Relaxed surfaces of Cd2GeSiAs4 (I-4)

Miller indices refer to the conventional cell with roughly a = 6.0 Å, c = 11.3 Å. A slab's termination, or an adsorbate's site, needn't be the most stable one. Unless it was free, the lattice is the bulk crystal's, which may come from another functional.

A (100) slab with As2Cd6 beyond the crystal's formula (As26Cd18Ge6Si6), relaxed in r2SCAN+rVV10:
56
Lattice="11.0609 0 0 0 11.8549 0 0 0 26.2349" pbc="T T F"
Cd 11.049 0.388 8.024
Cd 2.819 8.612 8.07
Cd 2.722 2.968 8.251
As 4.277 0.997 8.461
As 9.356 2.141 8.568
As 4.336 6.71 8.604
As 1.094 4.805 8.857
As 1.342 10.386 9.048
Ge 10.794 8.492 9.999
Si 2.846 0.12 10.116
Ge 10.996 3.04 10.163
Si 2.718 5.955 10.184
Cd 8.746 0.26 10.34
Cd 5.203 2.686 10.268
Cd 9.048 6.411 10.306
Cd 5.107 8.559 10.34
As 1.402 1.493 11.413
As 1.424 7.424 11.488
As 4.113 4.643 11.603
As 9.647 10.029 11.609
As 4.155 10.643 11.592
As 6.955 1.509 11.816
As 9.635 4.28 11.755
As 6.996 7.425 11.754
Cd 0.037 11.77 13.018
Cd 2.753 2.964 13.117
Si 8.249 2.964 13.117
Ge 5.602 5.92 13.074
Cd 2.82 8.891 13.117
Si 8.225 8.891 13.117
Ge 5.602 0.008 13.161
Cd 0.037 6.012 13.217
As 6.955 4.419 14.419
As 9.635 1.648 14.48
As 6.996 10.357 14.481
As 4.113 1.285 14.632
As 4.155 7.14 14.643
As 9.647 7.753 14.626
As 1.424 10.359 14.747
As 1.402 4.435 14.822
Cd 8.746 5.668 15.895
Cd 5.107 9.224 15.895
Cd 9.048 11.371 15.929
Cd 5.203 3.241 15.967
Ge 10.996 2.887 16.072
Si 2.846 5.807 16.119
Si 2.718 11.828 16.051
Ge 10.794 9.291 16.236
As 1.342 7.396 17.187
As 1.094 1.123 17.378
As 4.336 11.072 17.631
As 9.356 3.787 17.667
As 4.277 4.93 17.774
Cd 2.722 2.959 17.984
Cd 11.049 5.539 18.211
Cd 2.819 9.171 18.165

A (100) slab with Cd2 beyond the crystal's formula (As16Cd10Ge4Si4), relaxed in r2SCAN+rVV10:
34
Lattice="5.9274 0 0 0 11.0609 0 0 0 29.1986" pbc="T T F"
Cd 3.16 2.61 8.265
As 5.147 4.127 8.522
As 1.336 0.971 8.873
Si 0.076 2.635 10.158
Ge 3.202 10.91 10.186
Cd 3.445 5.075 10.314
Cd 5.279 9.21 10.399
As 4.461 1.494 11.538
As 1.336 4.122 11.557
As 1.676 9.648 11.628
As 4.399 7.051 11.788
Ge 0.039 5.586 13.048
Cd 0.008 0.019 13.121
Si 2.873 8.286 13.13
Cd 2.976 2.867 13.204
As 1.494 6.934 14.42
As 4.163 9.709 14.547
As 4.728 4.178 14.651
As 1.47 1.404 14.779
Cd 5.916 8.398 15.995
Si 0.09 2.755 16.069
Cd 2.956 5.549 16.077
Ge 2.925 0.056 16.151
As 4.492 1.521 17.41
As 1.288 4.117 17.571
As 1.628 9.652 17.642
As 4.43 7.024 17.66
Cd 3.612 3.68 18.799
Cd 5.446 10.605 18.884
Ge 5.69 5.38 19.013
Si 2.888 8.165 19.04
As 1.628 6.501 20.326
As 3.744 9.658 20.677
Cd 5.731 8.141 20.934

A (100) slab with As2Cd4 beyond the crystal's formula (As14Cd10Ge3Si3, net moment 1.9 μB), relaxed in r2SCAN+rVV10:
30
Lattice="5.9274 0 0 0 11.0609 0 0 0 26.2349" pbc="T T F"
Cd 5.286 0.248 7.709
Cd 3.563 2.538 7.757
As 3.84 9.334 8.516
As 5.097 4.444 8.575
As 1.441 1.41 8.852
Si 5.905 2.851 10.111
Ge 2.99 10.975 10.111
Cd 5.674 8.718 10.249
Cd 3.234 5.098 10.264
As 4.484 1.414 11.39
As 1.27 4.108 11.645
As 1.696 9.645 11.702
As 4.407 6.942 11.785
Cd 0 0.053 13.117
Cd 2.964 2.698 13.117
Ge 0 5.598 13.117
Si 2.964 8.228 13.117
As 1.521 6.942 14.45
As 4.231 9.645 14.533
As 4.657 4.108 14.59
As 1.444 1.414 14.845
Cd 2.694 5.098 15.971
Cd 0.254 8.718 15.986
Si 0.023 2.851 16.124
Ge 2.938 10.975 16.124
As 4.486 1.41 17.383
As 0.83 4.444 17.659
As 2.088 9.334 17.718
Cd 0.641 0.248 18.526
Cd 2.364 2.538 18.478

A (100) slab with As4GeSi beyond the crystal's formula (As16Cd6Ge4Si4), relaxed in r2SCAN+rVV10:
30
Lattice="5.9274 0 0 0 11.0609 0 0 0 26.3023" pbc="T T F"
As 2.066 4.858 7.289
As 3.923 6.522 7.605
Ge 0.16 5.507 8.784
Cd 2.626 3.005 9.071
Si 3.113 7.838 9.383
As 4.259 9.774 9.957
As 4.789 3.956 10.191
As 1.273 1.142 10.268
As 1.2 7.075 10.312
Cd 3.048 5.485 11.567
Ge 2.94 11.045 11.631
Si 0.099 2.618 11.667
Cd 5.687 8.636 11.871
As 4.499 1.375 12.95
As 1.28 4.158 13.038
As 1.684 9.688 13.264
As 4.392 6.905 13.352
Cd 3.204 3.106 14.432
Si 2.865 8.149 14.635
Ge 0.023 5.514 14.672
Cd 5.843 11.016 14.735
As 1.763 1.544 15.99
As 1.691 6.673 16.035
As 4.102 9.487 16.111
As 4.632 4.243 16.346
Si 5.778 2.308 16.919
Cd 0.338 8.536 17.231
Ge 2.803 11.038 17.518
As 4.968 0.992 18.697
As 0.897 10.388 19.013

A (100) slab with As8Cd4Ge2 beyond the crystal's formula (As32Cd16Ge8Si6), relaxed in r2SCAN+rVV10:
62
Lattice="11.0609 0 0 0 11.8549 0 0 0 26.2349" pbc="T T F"
Ge 6.754 0.336 7.732
As 9.222 8.789 8.119
Cd 2.852 2.923 8.279
Cd 2.713 8.932 8.255
As 4.179 6.911 8.469
As 9.36 2.11 8.607
As 7.136 10.015 8.718
As 4.434 1.022 8.803
As 1.088 4.647 8.846
As 1.208 10.897 8.831
Cd 8.468 6.607 9.318
As 8.045 4.018 9.549
Si 2.641 6.059 10.021
Ge 10.838 9.228 10.014
Cd 8.292 0.185 10.231
Ge 0.007 2.838 10.214
Cd 5.542 3.083 10.237
Cd 5.312 8.658 10.185
Si 2.81 0.009 10.313
As 1.167 7.517 11.218
As 3.976 4.765 11.523
As 1.394 1.408 11.624
As 9.455 4.105 11.604
As 7.064 7.373 11.696
As 4.061 10.448 11.73
As 9.541 10.294 11.765
As 6.731 1.46 11.937
Cd 10.943 5.983 12.893
Ge 5.475 6.031 12.962
Cd 2.87 2.964 13.117
Si 8.056 2.964 13.117
Cd 2.428 8.891 13.117
Si 8.182 8.891 13.117
Ge 5.475 11.751 13.273
Cd 10.943 11.799 13.341
As 6.731 4.468 14.298
As 4.061 7.334 14.504
As 9.541 7.488 14.47
As 7.064 10.41 14.539
As 9.455 1.822 14.631
As 1.394 4.519 14.611
As 3.976 1.163 14.712
As 1.167 10.266 15.017
Si 2.81 5.919 15.922
Cd 5.542 2.844 15.998
Ge 0.007 3.089 16.021
Cd 8.292 5.743 16.004
Cd 5.312 9.124 16.05
Ge 10.838 8.555 16.221
Si 2.641 11.723 16.214
As 8.045 1.909 16.686
Cd 8.468 11.175 16.917
As 1.088 1.28 17.389
As 4.434 4.905 17.432
As 1.208 6.885 17.404
As 7.136 7.768 17.517
As 9.36 3.817 17.628
As 4.179 10.872 17.766
Cd 2.852 3.004 17.955
Cd 2.713 8.85 17.98
As 9.222 8.993 18.116
Ge 6.754 5.591 18.503

A (100) slab with Cd2 beyond the crystal's formula (As16Cd10Ge4Si4), relaxed in r2SCAN+rVV10:
34
Lattice="5.9274 0 0 0 11.0609 0 0 0 29.1986" pbc="T T F"
Cd 5.743 0.18 8.253
As 3.812 9.664 8.482
As 1.555 1.897 8.892
Ge 2.906 0.146 10.162
Si 5.765 2.88 10.304
Cd 3.707 4.505 10.298
Cd 5.436 8.713 10.349
As 4.507 1.322 11.593
As 1.325 4.223 11.551
As 1.649 9.616 11.602
As 4.345 6.786 11.785
Cd 2.95 2.801 13.108
Ge 0.072 5.583 13.143
Si 2.932 8.237 13.06
Cd 0.032 10.922 13.216
As 1.524 6.982 14.442
As 4.732 4.064 14.621
As 4.159 9.594 14.578
As 1.44 1.452 14.757
Cd 2.932 5.392 15.983
Ge 2.892 0.053 16.056
Si 0.031 2.707 16.139
Cd 0.014 8.332 16.091
As 4.546 1.256 17.414
As 1.314 4.086 17.597
As 4.384 6.852 17.606
As 1.639 9.753 17.647
Cd 3.456 3.183 18.85
Si 3.126 8.411 18.895
Cd 5.184 10.035 18.9
Ge 0.058 5.676 19.036
As 1.409 7.427 20.306
As 5.08 4.134 20.717
Cd 3.148 5.71 20.945

A (100) slab with Cd6 beyond the crystal's formula (As32Cd22Ge8Si8), relaxed in r2SCAN+rVV10:
70
Lattice="11.0609 0 0 0 11.8549 0 0 0 29.1986" pbc="T T F"
Cd 2.763 2.931 8.228
Cd 2.74 8.827 8.261
As 4.174 0.856 8.492
As 4.338 6.922 8.58
Cd 10.094 0.801 8.664
As 1.217 4.846 8.836
As 1.037 10.582 8.92
Ge 0.113 2.903 9.963
Si 2.712 0.033 10.159
Si 2.794 6.05 10.163
Ge 10.892 8.73 10.228
Cd 8.127 11.669 10.156
Cd 5.079 2.546 10.338
Cd 9.244 6.608 10.346
Cd 5.274 8.57 10.389
As 9.629 4.19 11.411
As 1.534 1.562 11.498
As 1.497 7.473 11.546
As 4.176 4.685 11.562
As 4.169 10.61 11.57
As 6.939 1.483 11.846
As 7.153 7.447 11.844
As 9.625 10.166 11.779
Si 8.327 3.019 13.021
Cd 11.053 5.852 12.979
Cd 0.073 0.056 13.054
Ge 5.664 5.905 13.071
Cd 2.92 2.995 13.198
Cd 2.879 8.959 13.178
Ge 5.562 11.831 13.177
Si 8.354 8.903 13.266
As 6.984 4.365 14.393
As 9.687 1.738 14.473
As 6.94 10.32 14.487
As 4.256 7.235 14.59
As 9.787 7.583 14.609
As 4.157 1.226 14.726
As 1.41 4.498 14.712
As 1.453 10.454 14.805
Si 2.824 5.916 15.933
Ge 0.032 2.987 16.021
Cd 8.409 5.859 16.02
Cd 8.45 11.823 16
Cd 5.604 2.908 16.145
Ge 0.134 8.913 16.128
Cd 5.523 8.967 16.22
Si 2.797 11.799 16.178
As 1.409 1.48 17.352
As 4.095 4.652 17.42
As 1.623 7.371 17.354
As 9.7 4.209 17.628
As 9.707 10.134 17.637
As 7.064 1.401 17.7
As 7.028 7.346 17.653
As 4.099 10.629 17.787
Cd 10.805 6.248 18.81
Cd 10.609 0.418 18.86
Cd 3.713 8.211 18.852
Si 8.243 2.931 19.039
Cd 2.597 3.15 19.042
Ge 5.362 6.088 18.97
Si 8.324 8.769 19.035
Ge 5.644 0.061 19.235
As 6.567 4.236 20.278
As 6.747 9.972 20.363
Cd 4.564 2.162 20.534
As 9.868 7.896 20.619
As 9.704 2.108 20.707
Cd 8.27 5.992 20.938
Cd 8.293 0.033 20.97

A (100) slab with As6Cd8 beyond the crystal's formula (As30Cd20Ge6Si6, net moment 1.8 μB), relaxed in r2SCAN+rVV10:
62
Lattice="11.0609 0 0 0 11.8549 0 0 0 26.2349" pbc="T T F"
Cd 0.41 6.915 7.377
Cd 2.708 8.545 7.937
Cd 10.17 11.561 7.966
Cd 2.743 2.897 8.141
As 7.942 9.757 8.116
As 4.282 0.947 8.494
As 9.237 2.021 8.526
As 4.467 6.853 8.571
As 9.421 7.929 8.771
As 1.189 4.738 8.9
As 1.302 10.468 8.924
Cd 5.768 9.03 9.703
Ge 10.89 2.858 10.029
Si 2.795 0.086 10.12
Si 2.848 6.068 10.11
Cd 8.239 11.752 10.102
Cd 5.152 2.653 10.334
Ge 11.057 8.911 10.366
Cd 8.499 6.152 10.483
As 1.397 1.513 11.389
As 4.216 10.527 11.435
As 1.498 7.385 11.54
As 4.097 4.702 11.605
As 9.62 4.166 11.661
As 6.925 1.444 11.837
As 6.795 7.596 11.801
As 9.654 10.274 11.813
Cd 2.763 2.964 13.117
Si 8.208 2.964 13.117
Cd 0.063 5.812 13.067
Ge 5.514 5.999 13.127
Cd 2.982 8.891 13.117
Si 8.275 8.891 13.117
Ge 5.514 11.783 13.108
Cd 0.063 0.115 13.168
As 6.925 4.483 14.398
As 9.654 7.509 14.422
As 6.795 10.187 14.434
As 4.097 1.225 14.63
As 9.62 1.762 14.573
As 1.498 10.397 14.695
As 1.397 4.415 14.846
As 4.216 7.255 14.8
Cd 8.499 11.63 15.752
Cd 5.152 3.274 15.901
Ge 11.057 8.871 15.868
Si 2.795 5.842 16.115
Cd 8.239 6.03 16.133
Si 2.848 11.715 16.125
Ge 10.89 3.069 16.206
Cd 5.768 8.752 16.532
As 1.189 1.19 17.335
As 1.302 7.314 17.311
As 9.421 9.853 17.464
As 9.237 3.906 17.709
As 4.282 4.98 17.741
As 4.467 10.93 17.664
Cd 2.743 3.031 18.094
As 7.942 8.025 18.119
Cd 10.17 6.221 18.269
Cd 2.708 9.238 18.298
Cd 0.41 10.867 18.858

A (100) slab with As4Cd6Ge2 beyond the crystal's formula (As28Cd18Ge8Si6), relaxed in r2SCAN+rVV10:
60
Lattice="11.0609 0 0 0 11.8549 0 0 0 26.2349" pbc="T T F"
Ge 5.027 4.858 7.629
Cd 0.977 0.961 7.886
As 7.225 4.224 8.022
Cd 2.895 3.26 8.121
Cd 2.742 8.777 8.154
As 3.9 0.881 8.425
As 9.731 2.012 8.472
As 4.272 6.926 8.815
As 1.088 4.839 8.993
As 1.128 10.43 9.063
Cd 5.51 2.856 9.812
Ge 10.761 8.458 9.933
Cd 7.999 5.522 10.102
Si 2.673 0.031 10.233
Cd 8.891 0.287 10.244
Ge 11.046 3.025 10.242
Si 2.683 5.942 10.343
Cd 5.288 8.645 10.541
As 4.206 4.548 11.546
As 1.407 7.498 11.507
As 9.624 10.003 11.545
As 1.376 1.478 11.572
As 4.155 10.676 11.638
As 6.974 1.576 11.666
As 9.625 4.315 11.775
As 7.047 7.323 11.873
Ge 5.6 0.14 13.093
Cd 2.864 2.964 13.117
Si 8.242 2.964 13.117
Ge 5.6 5.788 13.142
Cd 2.852 8.891 13.117
Si 8.306 8.891 13.117
Cd 11.02 11.68 13.055
Cd 11.02 6.102 13.18
As 7.047 10.459 14.361
As 9.625 1.612 14.459
As 6.974 4.352 14.569
As 4.155 7.107 14.596
As 4.206 1.38 14.689
As 1.376 4.449 14.663
As 9.624 7.779 14.69
As 1.407 10.284 14.728
Cd 5.288 9.138 15.694
Si 2.683 11.84 15.892
Ge 11.046 2.903 15.993
Cd 8.891 5.641 15.991
Si 2.673 5.896 16.002
Cd 7.999 0.405 16.133
Ge 10.761 9.325 16.302
Cd 5.51 3.072 16.423
As 1.088 1.089 17.241
As 1.128 7.352 17.172
As 4.272 10.856 17.42
As 9.731 3.915 17.763
As 3.9 5.046 17.81
Cd 2.895 2.668 18.114
Cd 2.742 9.005 18.081
As 7.225 1.704 18.213
Cd 0.977 4.966 18.349
Ge 5.027 1.07 18.606

A (100) slab with Cd6 beyond the crystal's formula (As32Cd22Ge8Si8), relaxed in r2SCAN+rVV10:
70
Lattice="11.0609 0 0 0 11.8549 0 0 0 29.1986" pbc="T T F"
Cd 10.894 0.198 7.961
Cd 3.002 8.722 8.027
As 4.645 6.894 8.443
As 3.708 1.523 8.487
As 9.077 1.827 8.455
As 1.389 10.376 9.006
Cd 2.242 3.69 9.078
Ge 10.903 2.835 9.807
Ge 10.908 8.509 9.909
Si 3.068 5.951 9.996
Si 2.709 0.225 10.146
Cd 5.241 8.762 10.158
Cd 5.245 2.576 10.3
Cd 8.673 0.112 10.376
Cd 8.283 5.83 10.987
As 1.603 7.347 11.272
As 1.164 1.419 11.449
As 4.2 10.728 11.483
As 4.358 4.731 11.574
As 9.788 10.004 11.636
As 9.846 4.02 11.715
As 7.012 1.492 11.902
As 6.837 7.651 11.946
Cd 2.737 3.007 12.858
Cd 2.895 8.9 12.937
Cd 0.176 5.985 12.983
Si 8.325 2.958 13.206
Si 8.368 8.968 13.17
Cd 10.989 11.791 13.202
Ge 5.588 11.85 13.171
Ge 5.607 5.947 13.254
As 4.061 1.342 14.509
As 7.073 4.468 14.503
As 9.688 7.535 14.515
As 7.009 10.363 14.492
As 9.591 1.622 14.689
As 1.479 4.456 14.707
As 4.157 7.284 14.683
As 1.542 10.35 14.695
Ge 0.077 8.872 15.945
Si 2.795 0.005 15.993
Ge 0.058 2.968 16.027
Cd 5.459 3.028 15.997
Si 2.838 5.851 16.028
Cd 5.707 8.833 16.215
Cd 8.425 5.919 16.262
Cd 8.267 11.812 16.341
As 1.482 1.471 17.297
As 1.306 7.168 17.252
As 4.316 10.798 17.484
As 4.257 4.815 17.563
As 9.889 10.087 17.624
As 6.695 1.545 17.75
As 9.73 4.09 17.715
As 7.134 7.472 17.927
Cd 2.753 8.989 18.211
Cd 3.143 2.852 18.822
Cd 10.776 0.388 18.899
Cd 10.772 6.057 19.041
Si 8.24 2.739 19.052
Si 8.598 8.867 19.203
Ge 5.378 6.309 19.29
Ge 5.372 0.128 19.391
Cd 7.772 11.129 20.121
As 6.919 4.443 20.192
As 3.546 1.137 20.743
As 9.239 1.44 20.712
As 10.175 7.925 20.756
Cd 5.363 2.765 21.238
Cd 8.533 6.097 21.171

A (100) slab with As4Cd2Ge2 beyond the crystal's formula (As16Cd8Ge5Si3), relaxed in r2SCAN+rVV10:
32
Lattice="5.9274 0 0 0 11.0609 0 0 0 26.2349" pbc="T T F"
Cd 5.86 0.133 8.185
As 1.698 7.124 8.194
Ge 0.288 5.438 8.478
As 3.982 9.573 8.456
As 4.573 3.816 8.664
As 1.742 1.731 8.93
Cd 5.843 8.389 9.995
Cd 2.94 5.526 10.111
Ge 3.054 11.057 10.149
Si 0.026 2.696 10.292
As 4.518 1.339 11.557
As 1.703 9.585 11.598
As 1.283 4.147 11.652
As 4.42 6.976 11.783
Cd 2.964 2.758 13.117
Ge 0 5.592 13.117
Si 2.964 8.284 13.117
Cd 0 10.854 13.117
As 1.507 6.976 14.452
As 4.645 4.147 14.583
As 4.224 9.585 14.637
As 1.409 1.339 14.677
Si 5.902 2.696 15.943
Cd 2.987 5.526 16.124
Ge 2.874 11.057 16.086
Cd 0.084 8.389 16.24
As 4.186 1.731 17.305
As 1.355 3.816 17.571
Ge 5.639 5.438 17.757
As 1.946 9.573 17.779
As 4.229 7.124 18.041
Cd 0.068 0.133 18.05

A (100) slab with As10Cd10Si2 beyond the crystal's formula (As34Cd22Ge6Si8), relaxed in r2SCAN+rVV10:
70
Lattice="11.0609 0 0 0 11.8549 0 0 0 29.1986" pbc="T T F"
Cd 0.077 0.314 8.039
Cd 2.764 8.646 8.087
Cd 2.793 2.942 8.249
As 4.347 0.978 8.492
As 4.329 6.723 8.521
As 9.379 2.042 8.576
As 1.152 4.769 8.851
As 1.314 10.329 9.242
Si 2.84 0.077 10.08
Ge 11.054 2.959 10.09
Si 2.767 5.977 10.165
Cd 5.284 2.61 10.315
Cd 5.012 8.584 10.254
Cd 8.809 0.177 10.399
Cd 8.299 5.892 11.011
As 1.429 7.552 11.28
As 1.405 1.435 11.422
As 9.709 9.798 11.404
As 4.174 4.628 11.562
As 4.154 10.657 11.615
As 7.042 1.487 11.896
As 9.833 4.121 11.872
As 6.763 7.625 11.977
Cd 10.92 11.658 12.874
Cd 2.775 2.952 13.055
Cd 0.139 6.161 13.055
Cd 2.798 8.863 13.073
Si 8.287 9.099 13.106
Ge 5.581 0.021 13.185
Ge 5.496 5.875 13.191
Si 8.3 2.938 13.25
As 6.935 4.398 14.509
As 9.577 7.673 14.513
As 6.9 10.346 14.521
As 4.173 1.387 14.641
As 9.703 1.576 14.558
As 1.37 4.473 14.678
As 4.047 7.145 14.686
As 1.404 10.42 14.69
Si 2.769 0.025 15.949
Ge 0.05 2.943 16.014
Ge 11.026 8.943 16.007
Cd 8.305 0.011 16.144
Si 2.756 5.72 16.092
Cd 8.329 5.956 16.126
Cd 5.669 8.658 16.143
Cd 5.389 3.16 16.324
As 1.232 7.193 17.222
As 1.512 1.476 17.302
As 4.302 10.697 17.327
As 9.684 4.162 17.584
As 9.704 10.19 17.637
As 6.936 1.528 17.776
As 4.179 5.02 17.795
As 6.959 7.267 17.918
Cd 2.768 8.927 18.188
Cd 3.279 2.787 18.8
Cd 10.814 0.354 18.883
Cd 10.542 6.235 18.944
Si 8.297 8.841 19.034
Ge 5.523 0.005 19.109
Si 8.37 2.886 19.119
As 6.844 4.49 19.956
As 6.682 10.05 20.348
As 3.849 0.921 20.623
As 9.878 1.986 20.706
As 9.86 8.096 20.678
Cd 8.323 0.022 20.95
Cd 8.294 6.172 21.112
Cd 5.607 2.65 21.159

A (100) slab with As10Cd10Si2 beyond the crystal's formula (As34Cd22Ge6Si8, net moment 1.9 μB), relaxed in r2SCAN+rVV10:
70
Lattice="11.0609 0 0 0 11.8549 0 0 0 29.1986" pbc="T T F"
Cd 0.055 0.262 8.075
Cd 2.771 8.647 8.094
Cd 2.784 2.951 8.238
As 4.336 0.987 8.474
As 4.34 6.722 8.513
As 9.38 2.02 8.573
As 1.142 4.773 8.853
As 1.322 10.304 9.279
Si 2.839 0.083 10.068
Ge 11.049 2.948 10.084
Si 2.79 5.95 10.152
Cd 5.293 2.6 10.301
Cd 5.02 8.58 10.252
Cd 8.807 0.149 10.409
Cd 8.26 5.876 11.001
As 1.408 1.437 11.419
As 1.514 7.49 11.376
As 9.713 9.773 11.407
As 4.191 4.617 11.56
As 4.184 10.678 11.589
As 7.045 1.482 11.89
As 9.81 4.115 11.853
As 6.756 7.626 11.985
Cd 10.908 11.662 12.86
Cd 2.777 2.953 13.056
Cd 0.085 6.132 13.068
Cd 2.844 8.948 13.095
Si 8.284 9.099 13.107
Ge 5.587 0.029 13.188
Si 8.29 2.935 13.246
Ge 5.491 5.881 13.196
As 6.913 4.381 14.504
As 9.554 7.671 14.529
As 6.897 10.348 14.521
As 4.169 1.384 14.646
As 9.699 1.579 14.553
As 1.367 4.471 14.678
As 4.024 7.148 14.669
As 1.383 10.438 14.695
Si 2.759 0.029 15.953
Ge 0.057 2.934 16.011
Ge 11.022 8.938 16.002
Cd 8.308 0.011 16.143
Si 2.754 5.72 16.091
Cd 8.374 5.871 16.103
Cd 5.615 8.687 16.13
Cd 5.378 3.156 16.339
As 1.225 7.192 17.214
As 1.515 1.482 17.309
As 4.279 10.703 17.345
As 9.714 4.141 17.61
As 9.721 10.201 17.638
As 6.938 1.527 17.779
As 4.183 5.045 17.792
As 7.045 7.329 17.822
Cd 2.73 8.942 18.197
Cd 3.276 2.814 18.79
Cd 10.824 0.364 18.897
Cd 10.55 6.238 18.947
Si 8.321 8.868 19.046
Ge 5.518 0.016 19.115
Si 8.369 2.881 19.131
As 6.852 4.514 19.919
As 6.672 10.046 20.346
As 3.849 0.944 20.626
As 9.866 1.977 20.725
As 9.871 8.097 20.686
Cd 8.314 0.013 20.961
Cd 5.585 2.702 21.123
Cd 8.301 6.172 21.104

A (100) slab with As2Cd8 beyond the crystal's formula (As26Cd20Ge6Si6), relaxed in r2SCAN+rVV10:
58
Lattice="11.0609 0 0 0 11.8549 0 0 0 26.2349" pbc="T T F"
Cd 2.076 1.933 7.487
Cd 10.562 1.078 7.837
Cd 2.741 8.803 8.219
Cd 0.093 6.07 8.253
As 4.25 0.843 8.478
As 4.27 6.832 8.505
As 9.509 7.938 8.487
As 1.157 10.645 8.906
As 1.63 4.23 9.016
Si 2.811 0.023 10.142
Cd 8.899 0.503 10.064
Cd 5.037 2.651 10.157
Ge 11.036 2.727 10.232
Si 2.854 5.968 10.197
Ge 11.011 8.896 10.175
Cd 8.754 6.207 10.336
Cd 5.197 8.547 10.284
As 1.433 7.402 11.464
As 1.55 1.414 11.581
As 4.282 4.698 11.608
As 9.561 10.206 11.631
As 4.187 10.572 11.581
As 7.01 1.58 11.674
As 9.693 4.196 11.698
As 6.984 7.424 11.845
Ge 5.689 0.016 13.012
Cd 2.969 2.964 13.117
Si 8.258 2.964 13.117
Cd 0.01 5.971 13.135
Cd 2.84 8.891 13.117
Si 8.294 8.891 13.117
Cd 0.01 11.811 13.1
Ge 5.689 5.912 13.223
As 6.984 10.358 14.39
As 9.693 1.731 14.537
As 4.282 1.229 14.627
As 7.01 4.348 14.561
As 9.561 7.577 14.604
As 1.55 4.513 14.654
As 4.187 7.21 14.654
As 1.433 10.381 14.771
Cd 8.754 11.575 15.899
Ge 11.036 3.201 16.003
Cd 5.197 9.235 15.951
Si 2.854 11.814 16.038
Cd 5.037 3.277 16.078
Si 2.811 5.904 16.093
Ge 11.011 8.886 16.06
Cd 8.899 5.425 16.171
As 1.63 1.698 17.219
As 1.157 7.138 17.329
As 9.509 9.844 17.748
As 4.27 10.95 17.73
As 4.25 5.084 17.756
Cd 2.741 8.979 18.016
Cd 0.093 11.713 17.982
Cd 10.562 4.85 18.397
Cd 2.076 3.995 18.748

A (100) slab with As2Cd8 beyond the crystal's formula (As26Cd20Ge6Si6, net moment 1.9 μB), relaxed in r2SCAN+rVV10:
58
Lattice="11.0609 0 0 0 11.8549 0 0 0 26.2349" pbc="T T F"
Cd 2.004 1.912 7.675
Cd 2.789 8.897 8.212
Cd 10.378 0.97 8.253
Cd 0.097 6.152 8.261
As 4.248 0.835 8.527
As 4.354 6.96 8.492
As 9.486 7.991 8.51
As 1.167 10.681 8.948
As 1.743 4.385 8.955
Cd 8.434 0.144 9.91
Ge 0.161 2.835 10.118
Si 2.824 0.034 10.207
Cd 5.066 2.649 10.194
Si 2.924 6.071 10.159
Ge 10.996 8.931 10.204
Cd 8.745 6.211 10.322
Cd 5.269 8.638 10.286
As 1.432 7.413 11.46
As 1.561 1.465 11.594
As 9.705 4.154 11.599
As 4.289 4.729 11.563
As 4.2 10.583 11.632
As 7.005 1.557 11.728
As 9.564 10.247 11.673
As 7.009 7.447 11.836
Cd 0.004 0.031 13.135
Ge 5.695 0.02 13.071
Cd 3.036 2.964 13.117
Si 8.321 2.964 13.117
Cd 0.004 5.896 13.1
Cd 2.82 8.891 13.117
Si 8.336 8.891 13.117
Ge 5.695 5.908 13.164
As 7.009 10.335 14.399
As 7.005 4.371 14.507
As 9.705 1.774 14.636
As 1.561 4.462 14.64
As 4.2 7.199 14.603
As 9.564 7.535 14.561
As 4.289 1.198 14.672
As 1.432 10.369 14.775
Cd 5.269 9.144 15.949
Cd 8.745 11.571 15.913
Cd 5.066 3.278 16.041
Si 2.824 5.894 16.028
Ge 10.996 8.851 16.031
Ge 0.161 3.092 16.117
Si 2.924 11.711 16.076
Cd 8.434 5.783 16.325
As 1.743 1.543 17.28
As 1.167 7.101 17.287
As 4.248 5.093 17.708
As 9.486 9.791 17.725
As 4.354 10.822 17.743
Cd 10.378 4.957 17.982
Cd 2.789 8.885 18.023
Cd 0.097 11.63 17.974
Cd 2.004 4.016 18.56

A (100) slab with As2Cd8 beyond the crystal's formula (As26Cd20Ge6Si6, net moment 1.8 μB), relaxed in r2SCAN+rVV10:
58
Lattice="11.0609 0 0 0 11.8549 0 0 0 26.2349" pbc="T T F"
Cd 2.074 1.908 7.481
Cd 10.57 1.1 7.922
Cd 2.743 8.82 8.213
Cd 0.101 6.074 8.254
As 4.26 0.841 8.481
As 4.274 6.851 8.506
As 9.512 7.94 8.486
As 1.152 10.653 8.911
As 1.657 4.244 9.004
Si 2.816 0.029 10.143
Cd 8.854 0.483 10.081
Ge 0.005 2.747 10.225
Cd 5.026 2.661 10.15
Si 2.855 5.982 10.193
Ge 11.009 8.899 10.178
Cd 8.747 6.211 10.329
Cd 5.2 8.56 10.286
As 1.431 7.405 11.466
As 1.549 1.418 11.582
As 4.279 4.705 11.606
As 9.564 10.206 11.638
As 4.184 10.575 11.587
As 6.994 1.588 11.683
As 9.686 4.193 11.682
As 6.986 7.428 11.844
Ge 5.687 0.015 13.018
Cd 2.974 2.964 13.117
Si 8.26 2.964 13.117
Cd 0.005 5.964 13.129
Cd 2.836 8.891 13.117
Si 8.298 8.891 13.117
Cd 0.005 11.819 13.106
Ge 5.687 5.912 13.217
As 6.986 10.354 14.391
As 4.279 1.222 14.629
As 9.686 1.735 14.552
As 6.994 4.339 14.552
As 4.184 7.207 14.647
As 9.564 7.576 14.597
As 1.549 4.51 14.653
As 1.431 10.377 14.769
Cd 5.2 9.222 15.949
Cd 8.747 11.571 15.906
Ge 0.005 3.18 16.01
Si 2.855 11.801 16.042
Cd 5.026 3.266 16.085
Si 2.816 5.898 16.092
Ge 11.009 8.884 16.057
Cd 8.854 5.445 16.154
As 1.657 1.683 17.231
As 1.152 7.129 17.324
As 9.512 9.842 17.749
As 4.274 10.931 17.729
As 4.26 5.086 17.754
Cd 2.743 8.962 18.022
Cd 0.101 11.709 17.981
Cd 10.57 4.827 18.313
Cd 2.074 4.019 18.754
